Relaxed crystal structures

Ba3O2(O2) (C2/m), relaxed in r2SCAN:
{"group": "I2/m", "cell": {"a": 12.275, "b": 5.434, "c": 4.129, "beta": 97.29}, "sites": [["Ba", "2b", 0, 0.5, 0], ["Ba", "4i", 0.1775, 0, 0.473], ["O", "4i", 0.3313, 0, 0.0198], ["O", "4i", 0.0386, 0, 0.8794]]}

Ba3O2(O2) (C2/m), relaxed in r2SCAN:
{"group": "C2/m", "cell": {"a": 7.222, "b": 3.882, "c": 9.701, "beta": 95.78}, "sites": [["Ba", "2c", 0, 0, 0.5], ["Ba", "4i", 0.6351, 0, 0.1755], ["O", "4i", 0.3109, 0, 0.3386], ["O", "4i", 0.9158, 0, 0.0357]]}

Ba3O2(O2) (C2/m), relaxed in r2SCAN:
{"group": "C2/m", "cell": {"a": 13.357, "b": 5.435, "c": 8.18, "beta": 114.17}, "sites": [["Ba", "4i", 0.9822, 0, 0.2566], ["Ba", "4i", 0.345, 0, 0.9062], ["Ba", "4i", 0.6691, 0, 0.5781], ["O", "4i", 0.8341, 0, 0.4147], ["O", "4i", 0.4984, 0, 0.7453], ["O", "4i", 0.1269, 0, 0.1301], ["O", "4i", 0.2109, 0, 0.0588]]}

Ba3O2(O2) (Cmcm), relaxed in r2SCAN:
{"group": "Cmcm", "cell": {"a": 3.906, "b": 6.903, "c": 19.834}, "sites": [["Ba", "4a", 0, 0, 0], ["Ba", "8f", 0, 0.6626, 0.1611], ["O", "8f", 0, 0.3335, 0.0801], ["O", "4c", 0, 1.017, 0.25], ["O", "4c", 0, 0.2318, 0.25]]}

Ba3O2(O2) (P21/c), relaxed in r2SCAN:
{"group": "P2_1/a", "cell": {"a": 7.199, "b": 7.707, "c": 9.823, "beta": 96.12}, "sites": [["Ba", "4e", 0.7264, 0.1297, 0.5113], ["Ba", "4e", 0.449, 0.1269, 0.157], ["Ba", "4e", 0.0762, 0.1242, 0.834], ["O", "4e", 0.4127, 0.1297, 0.6688], ["O", "4e", 0.746, 0.1263, 0.9978], ["O", "4e", 0.0072, 0.119, 0.3688], ["O", "4e", 0.1719, 0.118, 0.2939]]}

Ba3O2(O2) (Pnnm), relaxed in r2SCAN:
{"group": "Pnnm", "cell": {"a": 12.175, "b": 4.131, "c": 5.435}, "sites": [["Ba", "2b", 0, 0, 0.5], ["Ba", "4g", 0.1774, 0.4033, 0], ["O", "4g", 0.331, 0.9129, 0], ["O", "4g", 0.0387, 0.8649, 0]]}

Ba3O2(O2) (I4/mmm), relaxed in r2SCAN:
{"group": "I4/mmm", "cell": {"a": 3.874, "c": 198.284}, "sites": [["Ba", "2a", 0, 0, 0], ["Ba", "4e", 0, 0, 0.4829], ["Ba", "4e", 0, 0, 0.0343], ["Ba", "4e", 0, 0, 0.4485], ["Ba", "4e", 0, 0, 0.0686], ["Ba", "4e", 0, 0, 0.4141], ["Ba", "4e", 0, 0, 0.1021], ["Ba", "4e", 0, 0, 0.384], ["Ba", "4e", 0, 0, 0.1301], ["Ba", "4e", 0, 0, 0.3558], ["Ba", "4e", 0, 0, 0.1583], ["Ba", "4e", 0, 0, 0.3276], ["Ba", "4e", 0, 0, 0.1865], ["Ba", "4e", 0, 0, 0.2994], ["Ba", "4e", 0, 0, 0.2147], ["Ba", "4e", 0, 0, 0.2712], ["Ba", "4e", 0, 0, 0.2429], ["O", "4e", 0, 0, 0.3981], ["O", "4e", 0, 0, 0.116], ["O", "4e", 0, 0, 0.3699], ["O", "4e", 0, 0, 0.1442], ["O", "4e", 0, 0, 0.3417], ["O", "4e", 0, 0, 0.1724], ["O", "4e", 0, 0, 0.3135], ["O", "4e", 0, 0, 0.2006], ["O", "4e", 0, 0, 0.2853], ["O", "4e", 0, 0, 0.2288], ["O", "4e", 0, 0, 0.2571], ["O", "4e", 0, 0, 0.4963], ["O", "4e", 0, 0, 0.0134], ["O", "4e", 0, 0, 0.0209], ["O", "4e", 0, 0, 0.462], ["O", "4e", 0, 0, 0.4694], ["O", "4e", 0, 0, 0.0477], ["O", "4e", 0, 0, 0.0552], ["O", "4e", 0, 0, 0.4276], ["O", "4e", 0, 0, 0.4351], ["O", "4e", 0, 0, 0.0819], ["O", "4e", 0, 0, 0.0893]]}

Ba3O2(O2) (Cmcm), relaxed in r2SCAN:
{"group": "Cmcm", "cell": {"a": 3.709, "b": 12.966, "c": 11.602}, "sites": [["Ba", "4c", 0, 0.3789, 0.25], ["Ba", "8f", 0, 0.3576, 0.5804], ["O", "8f", 0, 0.1604, 0.5822], ["O", "4c", 0, 0.1766, 0.25], ["O", "4c", 0, 0.0624, 0.25]]}

Ba3O2(O2) (C2/m), relaxed in r2SCAN:
{"group": "C2/m", "cell": {"a": 13.113, "b": 3.869, "c": 21.536, "beta": 94.89}, "sites": [["Ba", "2a", 0, 0, 0], ["Ba", "2d", 0, 0.5, 0.5], ["Ba", "4i", 0.0267, 0, 0.343], ["Ba", "4i", 0.2321, 0, 0.9089], ["Ba", "4i", 0.2375, 0, 0.5775], ["Ba", "4i", 0.2883, 0, 0.2688], ["Ba", "4i", 0.4672, 0, 0.8157], ["O", "4i", 0.0802, 0, 0.7714], ["O", "4i", 0.1209, 0, 0.1046], ["O", "4i", 0.1315, 0, 0.4617], ["O", "4i", 0.1862, 0, 0.1635], ["O", "4i", 0.3471, 0, 0.6959], ["O", "4i", 0.3506, 0, 0.0173], ["O", "4i", 0.3913, 0, 0.383], ["O", "4i", 0.416, 0, 0.0768]]}
